Relaxed structures from a DFT study of Cu (Fm-3m); under a constant hydrostatic pressure of 4 GPa, in tension along [111]

They can include metastable forms, forms that only their symmetry keeps from distorting, and reference structures, such as a clean host or a free molecule. Many lattices were held, and may come from another functional.

The crystal (Cu), relaxed in r2SCAN with its tensile strain held at 1% and its other strains free, under a hydrostatic pressure of 4 GPa:
{"group": "R-3m", "cell": {"a": 2.501, "c": 6.203}, "sites": [["Cu", "3a", 0, 0, 0]]}

The crystal (Cu), relaxed in r2SCAN with its tensile strain held at 2.5% and its other strains free, under a hydrostatic pressure of 4 GPa:
{"group": "R-3m", "cell": {"a": 2.492, "c": 6.295}, "sites": [["Cu", "3a", 0, 0, 0]]}

The crystal (Cu), relaxed in r2SCAN with its tensile strain held at 5% and its other strains free, under a hydrostatic pressure of 4 GPa:
{"group": "R-3m", "cell": {"a": 2.48, "c": 6.449}, "sites": [["Cu", "3a", 0, 0, 0]]}

The crystal (Cu), relaxed in r2SCAN with its tensile strain held at 7.5% and its other strains free, under a hydrostatic pressure of 4 GPa:
{"group": "R-3m", "cell": {"a": 2.469, "c": 6.603}, "sites": [["Cu", "3a", 0, 0, 0]]}

The crystal (Cu), relaxed in r2SCAN with its tensile strain held at 10% and its other strains free, under a hydrostatic pressure of 4 GPa:
{"group": "R-3m", "cell": {"a": 2.46, "c": 6.756}, "sites": [["Cu", "3a", 0, 0, 0]]}

The crystal (Cu), relaxed in r2SCAN with its tensile strain held at 12.5% and its other strains free, under a hydrostatic pressure of 4 GPa:
{"group": "R-3m", "cell": {"a": 2.452, "c": 6.91}, "sites": [["Cu", "3a", 0, 0, 0]]}

The crystal (Cu), relaxed in r2SCAN with its tensile strain held at 15% and its other strains free, under a hydrostatic pressure of 4 GPa:
{"group": "R-3m", "cell": {"a": 2.446, "c": 7.063}, "sites": [["Cu", "3a", 0, 0, 0]]}

The crystal (Cu), relaxed in r2SCAN with its tensile strain held at 17.5% and its other strains free, under a hydrostatic pressure of 4 GPa:
{"group": "R-3m", "cell": {"a": 2.438, "c": 7.217}, "sites": [["Cu", "3a", 0, 0, 0]]}

The crystal (Cu), relaxed in r2SCAN with its tensile strain held at 20% and its other strains free, under a hydrostatic pressure of 4 GPa:
{"group": "R-3m", "cell": {"a": 2.434, "c": 7.37}, "sites": [["Cu", "3a", 0, 0, 0]]}

The crystal (Cu), relaxed in r2SCAN with its tensile strain held at 25% and its other strains free, under a hydrostatic pressure of 4 GPa:
{"group": "R-3m", "cell": {"a": 2.423, "c": 7.677}, "sites": [["Cu", "3a", 0, 0, 0]]}

The crystal (Cu), relaxed in r2SCAN with its tensile strain held at 27.5% and its other strains free, under a hydrostatic pressure of 4 GPa:
{"group": "R-3m", "cell": {"a": 2.42, "c": 7.831}, "sites": [["Cu", "3a", 0, 0, 0]]}

The crystal (Cu), relaxed in r2SCAN with its tensile strain held at 30% and its other strains free, under a hydrostatic pressure of 4 GPa:
{"group": "R-3m", "cell": {"a": 2.415, "c": 7.984}, "sites": [["Cu", "3a", 0, 0, 0]]}

The crystal (Cu), relaxed in r2SCAN with its tensile strain held at 22.5% and its other strains free, under a hydrostatic pressure of 4 GPa:
{"group": "R-3m", "cell": {"a": 2.429, "c": 7.524}, "sites": [["Cu", "3a", 0, 0, 0]]}

The crystal (Cu), relaxed in r2SCAN with its tensile strain held at 18.75% and its other strains free, under a hydrostatic pressure of 4 GPa:
{"group": "R-3m", "cell": {"a": 2.436, "c": 7.294}, "sites": [["Cu", "3a", 0, 0, 0]]}

The crystal (Cu), relaxed in r2SCAN with its tensile strain held at 18.12% and its other strains free, under a hydrostatic pressure of 4 GPa:
{"group": "R-3m", "cell": {"a": 2.438, "c": 7.255}, "sites": [["Cu", "3a", 0, 0, 0]]}

The crystal (Cu), relaxed in PBEsol with its tensile strain held at 1% and its other strains free, under a hydrostatic pressure of 4 GPa:
{"group": "R-3m", "cell": {"a": 2.494, "c": 6.186}, "sites": [["Cu", "3a", 0, 0, 0]]}

The crystal (Cu), relaxed in PBEsol with its tensile strain held at 2.5% and its other strains free, under a hydrostatic pressure of 4 GPa:
{"group": "R-3m", "cell": {"a": 2.485, "c": 6.278}, "sites": [["Cu", "3a", 0, 0, 0]]}

The crystal (Cu), relaxed in PBEsol with its tensile strain held at 5% and its other strains free, under a hydrostatic pressure of 4 GPa:
{"group": "R-3m", "cell": {"a": 2.473, "c": 6.431}, "sites": [["Cu", "3a", 0, 0, 0]]}

The crystal (Cu), relaxed in PBEsol with its tensile strain held at 7.5% and its other strains free, under a hydrostatic pressure of 4 GPa:
{"group": "R-3m", "cell": {"a": 2.462, "c": 6.585}, "sites": [["Cu", "3a", 0, 0, 0]]}

The crystal (Cu), relaxed in PBEsol with its tensile strain held at 10% and its other strains free, under a hydrostatic pressure of 4 GPa:
{"group": "R-3m", "cell": {"a": 2.453, "c": 6.738}, "sites": [["Cu", "3a", 0, 0, 0]]}

The crystal (Cu), relaxed in PBEsol with its tensile strain held at 12.5% and its other strains free, under a hydrostatic pressure of 4 GPa:
{"group": "R-3m", "cell": {"a": 2.445, "c": 6.891}, "sites": [["Cu", "3a", 0, 0, 0]]}

The crystal (Cu), relaxed in PBEsol with its tensile strain held at 15% and its other strains free, under a hydrostatic pressure of 4 GPa:
{"group": "R-3m", "cell": {"a": 2.438, "c": 7.044}, "sites": [["Cu", "3a", 0, 0, 0]]}

The crystal (Cu), relaxed in PBEsol with its tensile strain held at 17.5% and its other strains free, under a hydrostatic pressure of 4 GPa:
{"group": "R-3m", "cell": {"a": 2.432, "c": 7.197}, "sites": [["Cu", "3a", 0, 0, 0]]}

The crystal (Cu), relaxed in PBEsol with its tensile strain held at 20% and its other strains free, under a hydrostatic pressure of 4 GPa:
{"group": "R-3m", "cell": {"a": 2.426, "c": 7.35}, "sites": [["Cu", "3a", 0, 0, 0]]}

The crystal (Cu), relaxed in PBEsol with its tensile strain held at 22.5% and its other strains free, under a hydrostatic pressure of 4 GPa:
{"group": "R-3m", "cell": {"a": 2.421, "c": 7.503}, "sites": [["Cu", "3a", 0, 0, 0]]}

The crystal (Cu), relaxed in PBEsol with its tensile strain held at 27.5% and its other strains free, under a hydrostatic pressure of 4 GPa:
{"group": "R-3m", "cell": {"a": 2.412, "c": 7.81}, "sites": [["Cu", "3a", 0, 0, 0]]}

The crystal (Cu), relaxed in PBEsol with its tensile strain held at 30% and its other strains free, under a hydrostatic pressure of 4 GPa:
{"group": "R-3m", "cell": {"a": 2.409, "c": 7.963}, "sites": [["Cu", "3a", 0, 0, 0]]}

The crystal (Cu), relaxed in PBEsol with its tensile strain held at 25% and its other strains free, under a hydrostatic pressure of 4 GPa:
{"group": "R-3m", "cell": {"a": 2.417, "c": 7.656}, "sites": [["Cu", "3a", 0, 0, 0]]}

The crystal (Cu), relaxed in RPBE with its tensile strain held at 1% and its other strains free, under a hydrostatic pressure of 4 GPa:
{"group": "R-3m", "cell": {"a": 2.565, "c": 6.361}, "sites": [["Cu", "3a", 0, 0, 0]]}

The crystal (Cu), relaxed in RPBE with its tensile strain held at 2.5% and its other strains free, under a hydrostatic pressure of 4 GPa:
{"group": "R-3m", "cell": {"a": 2.556, "c": 6.456}, "sites": [["Cu", "3a", 0, 0, 0]]}

The crystal (Cu), relaxed in RPBE with its tensile strain held at 5% and its other strains free, under a hydrostatic pressure of 4 GPa:
{"group": "R-3m", "cell": {"a": 2.544, "c": 6.613}, "sites": [["Cu", "3a", 0, 0, 0]]}

The crystal (Cu), relaxed in RPBE with its tensile strain held at 7.5% and its other strains free, under a hydrostatic pressure of 4 GPa:
{"group": "R-3m", "cell": {"a": 2.533, "c": 6.771}, "sites": [["Cu", "3a", 0, 0, 0]]}

The crystal (Cu), relaxed in RPBE with its tensile strain held at 10% and its other strains free, under a hydrostatic pressure of 4 GPa:
{"group": "R-3m", "cell": {"a": 2.524, "c": 6.928}, "sites": [["Cu", "3a", 0, 0, 0]]}

The crystal (Cu), relaxed in RPBE with its tensile strain held at 12.5% and its other strains free, under a hydrostatic pressure of 4 GPa:
{"group": "R-3m", "cell": {"a": 2.516, "c": 7.086}, "sites": [["Cu", "3a", 0, 0, 0]]}

The crystal (Cu), relaxed in RPBE with its tensile strain held at 15% and its other strains free, under a hydrostatic pressure of 4 GPa:
{"group": "R-3m", "cell": {"a": 2.509, "c": 7.243}, "sites": [["Cu", "3a", 0, 0, 0]]}

The crystal (Cu), relaxed in RPBE with its tensile strain held at 17.5% and its other strains free, under a hydrostatic pressure of 4 GPa:
{"group": "R-3m", "cell": {"a": 2.503, "c": 7.401}, "sites": [["Cu", "3a", 0, 0, 0]]}

The crystal (Cu), relaxed in RPBE with its tensile strain held at 20% and its other strains free, under a hydrostatic pressure of 4 GPa:
{"group": "R-3m", "cell": {"a": 2.498, "c": 7.558}, "sites": [["Cu", "3a", 0, 0, 0]]}

The crystal (Cu), relaxed in RPBE with its tensile strain held at 22.5% and its other strains free, under a hydrostatic pressure of 4 GPa:
{"group": "R-3m", "cell": {"a": 2.492, "c": 7.716}, "sites": [["Cu", "3a", 0, 0, 0]]}

The crystal (Cu), relaxed in RPBE with its tensile strain held at 27.5% and its other strains free, under a hydrostatic pressure of 4 GPa:
{"group": "R-3m", "cell": {"a": 2.484, "c": 8.03}, "sites": [["Cu", "3a", 0, 0, 0]]}

The crystal (Cu), relaxed in RPBE with its tensile strain held at 30% and its other strains free, under a hydrostatic pressure of 4 GPa:
{"group": "R-3m", "cell": {"a": 2.479, "c": 8.188}, "sites": [["Cu", "3a", 0, 0, 0]]}

The crystal (Cu), relaxed in RPBE with its tensile strain held at 25% and its other strains free, under a hydrostatic pressure of 4 GPa:
{"group": "R-3m", "cell": {"a": 2.488, "c": 7.873}, "sites": [["Cu", "3a", 0, 0, 0]]}
